Relaxed point defects in SrB2S4 (Cccm)

Each is one defect in a periodic cell, named by the atoms that it adds and removes. Nearby atoms may have rearranged, and its site needn't be the most stable one. Unless it was free, the lattice is the bulk crystal's, which may come from another functional.

K in place of one Sr atom (B16KS32Sr7, charge +1), loosely relaxed in r2SCAN:
56
Lattice="10.4025 0 0 5.2013 -10.2625 0 5.2013 0 -10.286" pbc="T T T"
B 10.361 -2.584 -10.271
S 6.525 -1.166 -10.258
B 15.732 -2.65 -10.086
S 16.922 -7.717 -8.899
S 11.708 -7.625 -8.902
S 9.131 -2.551 -8.831
S 14.811 -2.775 -8.395
Sr 7.806 -5.208 -7.759
Sr 15.605 -10.187 -7.723
K 10.407 -10.121 -7.716
Sr 13.002 -5.21 -7.69
S 5.996 -2.778 -7.048
S 11.681 -2.553 -6.609
S 14.29 -7.716 -6.539
S 9.1 -7.626 -6.538
B 5.078 -2.654 -5.356
B 10.45 -2.588 -5.169
S 3.882 -1.167 -5.181
S 11.676 -9.1 -5.092
S 16.884 -9.104 -5.136
B 7.796 -7.681 -5.137
B 12.994 -7.728 -5.084
B 10.4 -7.637 -5.118
B 15.596 -7.644 -5.116
S 6.497 -6.224 -5.135
S 11.721 -6.239 -5.107
S 9.093 -3.994 -5.127
S 14.195 -4.044 -5.138
B 12.968 -2.536 -5.142
S 9.119 -1.122 -5.057
B 8.058 -2.55 -4.761
S 6.439 -2.601 -3.932
S 9.083 -7.671 -3.686
S 14.316 -7.696 -3.671
S 11.673 -2.565 -3.708
Sr 10.312 -10.218 -2.642
Sr 7.805 -5.208 -2.572
Sr 13.006 -5.161 -2.57
Sr 15.7 -10.215 -2.503
S 6.524 -7.669 -1.467
S 11.696 -7.696 -1.478
S 3.934 -2.563 -1.443
S 9.17 -2.602 -1.223
B 7.549 -2.552 -0.396
S 14.339 -9.105 -0.06
B 13.018 -7.73 -0.066
S 6.493 -1.121 -0.093
S 9.124 -9.107 -0.014
B 7.811 -7.68 -0.016
B 10.414 -7.65 -0.035
B 5.208 -7.64 -0.034
S 3.884 -6.242 -0.044
S 9.111 -6.228 -0.017
S 6.513 -3.995 -0.034
S 11.815 -4.045 -0.015
B 2.64 -2.539 -0.008

K in place of one Sr atom (B32KS64Sr15, charge -1), relaxed in r2SCAN:
112
Lattice="0 10.2625 10.286 0 10.2625 -10.286 -10.4025 10.2625 0" pbc="T T T"
S -3.886 12.837 -8.877
S -6.512 17.952 -8.877
K 0 10.265 -7.709
Sr -7.81 15.406 -7.702
Sr -2.593 15.387 -7.702
S -1.302 12.891 -6.535
S -9.105 17.897 -6.535
B 0 7.633 -5.113
B -2.592 7.711 -5.099
S -1.279 9.087 -5.08
S -3.911 11.419 -5.131
B -2.59 12.837 -5.124
B -5.202 12.867 -5.135
B 0 12.892 -5.114
S -9.079 14.249 -5.149
S -3.901 14.284 -5.126
S -6.502 16.503 -5.126
S -1.324 16.538 -5.149
B -5.201 17.92 -5.134
B -7.813 17.95 -5.126
S -6.492 19.368 -5.131
S -9.124 21.7 -5.079
B -7.811 23.076 -5.098
S -3.919 7.677 -3.687
S -6.507 12.818 -3.708
S -1.304 12.852 -3.675
S -9.095 17.934 -3.675
S -3.891 17.968 -3.708
S -6.48 23.11 -3.687
Sr -5.201 10.256 -2.576
Sr -0.001 10.259 -2.586
Sr -7.797 15.39 -2.576
Sr -2.606 15.39 -2.576
Sr -5.201 20.525 -2.576
S -9.1 12.851 -1.47
S -1.307 17.935 -1.47
S -1.304 7.701 -1.423
S -3.896 12.818 -1.437
S -6.511 17.968 -1.438
S -9.103 23.084 -1.423
S -9.124 9.088 -0.062
S -1.279 21.7 -0.064
B 0 2.629 -0.029
S -1.329 4.034 -0.021
S -3.873 6.263 0.007
B -5.204 7.653 -0.007
B -2.601 7.734 0.01
B -0.002 7.668 0.007
S -3.93 9.128 0.008
S -6.492 11.418 -0.014
S -1.277 11.387 0.005
B -7.813 12.836 -0.02
B -2.603 12.784 0.001
B -5.201 12.867 -0.01
S -1.325 14.25 0.005
S -6.503 14.284 -0.018
S -9.078 16.538 0.004
S -3.9 16.503 -0.019
B -5.202 17.92 -0.011
B 0 17.896 -0.031
B -7.8 18.004 0.003
B -2.589 17.951 -0.018
S -9.126 19.4 0.007
S -3.911 19.368 -0.013
S -6.473 21.66 0.008
B -10.401 23.119 0.008
B -7.802 23.053 0.008
B -5.199 23.134 -0.005
S -6.53 24.524 0.008
S -9.074 26.753 -0.022
S -1.298 7.702 1.444
S -3.904 12.821 1.432
S -9.101 12.89 1.392
S -1.298 17.898 1.392
S -6.494 17.968 1.431
S -9.1 23.086 1.443
Sr -5.271 10.266 2.574
Sr 0 10.266 2.575
Sr -7.809 15.387 2.565
Sr -2.594 15.406 2.565
Sr -5.133 20.528 2.575
S -3.908 7.705 3.71
S -6.518 12.837 3.733
S -1.303 12.824 3.698
S -9.104 17.965 3.698
S -3.89 17.952 3.734
S -6.499 23.083 3.71
B -2.602 7.741 5.138
S -1.277 9.138 5.135
S -3.93 11.397 5.134
B -2.601 12.791 5.133
B -5.204 12.871 5.147
B -0.002 12.856 5.134
S -3.874 14.261 5.133
S -6.529 16.526 5.134
B -10.401 17.932 5.135
B -5.199 17.916 5.148
B -7.802 17.996 5.131
S -6.473 19.39 5.133
S -9.126 21.649 5.135
B -7.801 23.046 5.14
S -9.075 14.297 5.163
S -1.328 16.49 5.164
S -1.301 12.822 6.563
S -9.098 17.964 6.563
Sr 0 10.259 7.721
Sr -7.799 15.39 7.71
Sr -2.604 15.39 7.71
S -3.923 12.847 8.828
S -6.484 17.939 8.828
B -2.592 12.813 10.241
B -7.811 17.974 10.242
